Relaxed structures from a DFT study of the gas-phase protolysis TaI5 + HCOOH → Ta(HCOO)I4 + HI

They can include metastable forms and fragments. Learned potentials proposed many of the starting structures.

A free molecule (1 C, 1 H, 4 I, 2 O and 1 Ta atoms, singlet), relaxed in ωB97X-D3(BJ):
9
pbc="F F F"
Ta -0.294 -0.751 0.205
I 1.602 -0.677 2.071
I 0.479 -3.048 -0.719
I -1.986 -0.332 -1.805
I -2.185 -1.209 1.919
O -0.315 1.429 0.417
C 0.614 1.552 -0.431
H 1.01 2.543 -0.708
O 1.075 0.494 -0.949

The reactants' complex (1 C, 2 H, 5 I, 2 O and 1 Ta atoms, singlet), relaxed in ωB97X-D3(BJ):
11
pbc="F F F"
Ta -0.612 -1.186 0.277
I -2 -0.706 2.467
I -0.861 -3.756 0.329
I -2.674 -0.641 -1.296
I 1.687 -1.037 1.65
I 0.947 -1.251 -1.991
O -0.36 1.034 0.193
C 0.431 1.929 -0.089
H 0.216 2.972 0.198
O 1.557 1.791 -0.717
H 1.668 0.852 -1.023
